Relaxed surfaces of Sc5Hf2B12Cd2 (P-3m1)

Miller indices refer to the conventional cell with roughly a = 3.1 Å, c = 28.4 Å. A slab's termination, or an adsorbate's site, needn't be the most stable one. Unless it was free, the lattice is the bulk crystal's, which may come from another functional.

A (0001) slab (12 B, 2 Cd, 2 Hf and 5 Sc atoms), relaxed in RPBE:
21
Lattice="3.1724 0 0 -1.5862 2.7474 0 0 0 41.3497" pbc="T T F"
Cd 1.586 0.916 7.419
Sc 0 0 10.121
B 1.586 0.916 11.824
B 0 1.832 11.821
Hf 0 0 13.587
B 1.586 0.916 15.345
B 0 1.832 15.346
Sc 0 0 17.123
B 1.586 0.916 18.9
B 0 1.832 18.9
Sc 0 0 20.675
B 1.586 0.916 22.45
B 0 1.832 22.45
Sc 0 0 24.227
B 1.586 0.916 26.004
B 0 1.832 26.005
Hf 0 0 27.763
B 1.586 0.916 29.528
B 0 1.832 29.526
Sc 0 0 31.229
Cd 0 1.832 33.93

A (0001) slab with O added as an adsorbate (48 B, 8 Cd, 8 Hf, 1 O and 20 Sc atoms), relaxed in RPBE with the first 44 atoms held:
85
Lattice="6.3448 0 0 -3.1724 5.4948 0 0 0 41.3497" pbc="T T F"
Cd 1.586 0.916 6.169
Cd 4.759 0.916 6.169
Cd 0 3.663 6.169
Cd 3.172 3.663 6.169
Sc 0 0 8.871
Sc 3.172 0 8.871
Sc -1.586 2.747 8.871
Sc 1.586 2.747 8.871
B 1.586 0.916 10.574
B 4.759 0.916 10.574
B 0 1.832 10.571
B 3.172 1.832 10.571
B 0 3.663 10.574
B 3.172 3.663 10.574
B -1.586 4.579 10.571
B 1.586 4.579 10.571
Hf 0 0 12.337
Hf 3.172 0 12.337
Hf -1.586 2.747 12.337
Hf 1.586 2.747 12.337
B 1.586 0.916 14.095
B 4.759 0.916 14.095
B 0 1.832 14.096
B 3.172 1.832 14.096
B 0 3.663 14.095
B 3.172 3.663 14.095
B -1.586 4.579 14.096
B 1.586 4.579 14.096
Sc 0 0 15.873
Sc 3.172 0 15.873
Sc -1.586 2.747 15.873
Sc 1.586 2.747 15.873
B 1.586 0.916 17.65
B 4.759 0.916 17.65
B 0 1.832 17.65
B 3.172 1.832 17.65
B 0 3.663 17.65
B 3.172 3.663 17.65
B -1.586 4.579 17.65
B 1.586 4.579 17.65
Sc 0 0 19.425
Sc 3.172 0 19.425
Sc -1.586 2.747 19.425
Sc 1.586 2.747 19.425
B 1.586 0.916 21.199
B 4.759 0.916 21.199
B 0 1.832 21.199
B 3.172 1.832 21.199
B 0 3.663 21.199
B 3.172 3.663 21.199
B -1.586 4.579 21.199
B 1.586 4.579 21.199
Sc 0.001 0 22.972
Sc 3.172 0 22.972
Sc -1.586 2.748 22.972
Sc 1.586 2.747 22.971
B 1.586 0.916 24.755
B 4.759 0.916 24.754
B 0 1.832 24.756
B 3.172 1.832 24.756
B 0 3.663 24.755
B 3.172 3.663 24.755
B -1.586 4.579 24.754
B 1.586 4.579 24.756
Hf 0 0 26.514
Hf 3.172 0 26.514
Hf -1.586 2.748 26.514
Hf 1.586 2.747 26.516
B 1.586 0.919 28.279
B 4.759 0.916 28.273
B 0.004 1.834 28.274
B 3.169 1.834 28.274
B 0.003 3.661 28.279
B 3.169 3.661 28.279
B -1.586 4.579 28.277
B 1.586 4.575 28.274
Sc 3.179 0.004 29.962
Sc 6.338 0.004 29.962
Sc 1.586 2.747 30.047
Sc 4.759 2.74 29.962
Cd -1.586 4.579 32.495
Cd 0.041 1.855 32.691
Cd 3.131 1.855 32.691
Cd 1.586 4.531 32.691
O 4.759 0.916 33.841

A (0001) slab with O added as an adsorbate (48 B, 8 Cd, 8 Hf, 1 O and 20 Sc atoms), relaxed in RPBE with the first 44 atoms held:
85
Lattice="6.3448 0 0 -3.1724 5.4948 0 0 0 41.3497" pbc="T T F"
Cd 1.586 0.916 6.169
Cd 4.759 0.916 6.169
Cd 0 3.663 6.169
Cd 3.172 3.663 6.169
Sc 0 0 8.871
Sc 3.172 0 8.871
Sc -1.586 2.747 8.871
Sc 1.586 2.747 8.871
B 1.586 0.916 10.574
B 4.759 0.916 10.574
B 0 1.832 10.571
B 3.172 1.832 10.571
B 0 3.663 10.574
B 3.172 3.663 10.574
B -1.586 4.579 10.571
B 1.586 4.579 10.571
Hf 0 0 12.337
Hf 3.172 0 12.337
Hf -1.586 2.747 12.337
Hf 1.586 2.747 12.337
B 1.586 0.916 14.095
B 4.759 0.916 14.095
B 0 1.832 14.096
B 3.172 1.832 14.096
B 0 3.663 14.095
B 3.172 3.663 14.095
B -1.586 4.579 14.096
B 1.586 4.579 14.096
Sc 0 0 15.873
Sc 3.172 0 15.873
Sc -1.586 2.747 15.873
Sc 1.586 2.747 15.873
B 1.586 0.916 17.65
B 4.759 0.916 17.65
B 0 1.832 17.65
B 3.172 1.832 17.65
B 0 3.663 17.65
B 3.172 3.663 17.65
B -1.586 4.579 17.65
B 1.586 4.579 17.65
Sc 0 0 19.425
Sc 3.172 0 19.425
Sc -1.586 2.747 19.425
Sc 1.586 2.747 19.425
B 1.586 0.916 21.2
B 4.759 0.916 21.2
B 0 1.831 21.2
B 3.172 1.832 21.201
B 0 3.663 21.201
B 3.172 3.663 21.2
B -1.586 4.579 21.2
B 1.586 4.579 21.2
Sc 0 0 22.973
Sc 3.172 0 22.973
Sc -1.586 2.747 22.973
Sc 1.586 2.747 22.973
B 1.586 0.916 24.756
B 4.759 0.916 24.756
B 0 1.832 24.757
B 3.172 1.832 24.758
B 0 3.663 24.758
B 3.172 3.663 24.756
B -1.586 4.579 24.757
B 1.586 4.579 24.757
Hf 0 0 26.514
Hf 3.172 0.002 26.518
Hf 1.588 2.747 26.518
Hf 4.757 2.747 26.518
B 1.588 0.917 28.28
B 4.757 0.917 28.28
B 0 1.832 28.276
B 3.172 1.832 28.282
B 0 3.663 28.28
B 3.172 3.661 28.28
B -1.586 4.579 28.276
B 1.586 4.579 28.276
Sc 0 0 29.96
Sc -1.574 2.755 29.987
Sc 1.574 2.755 29.987
Sc 0 5.48 29.987
Cd 3.172 1.832 32.543
Cd 0 1.841 32.656
Cd -1.578 4.574 32.656
Cd 1.578 4.574 32.656
O 0 0 33.877
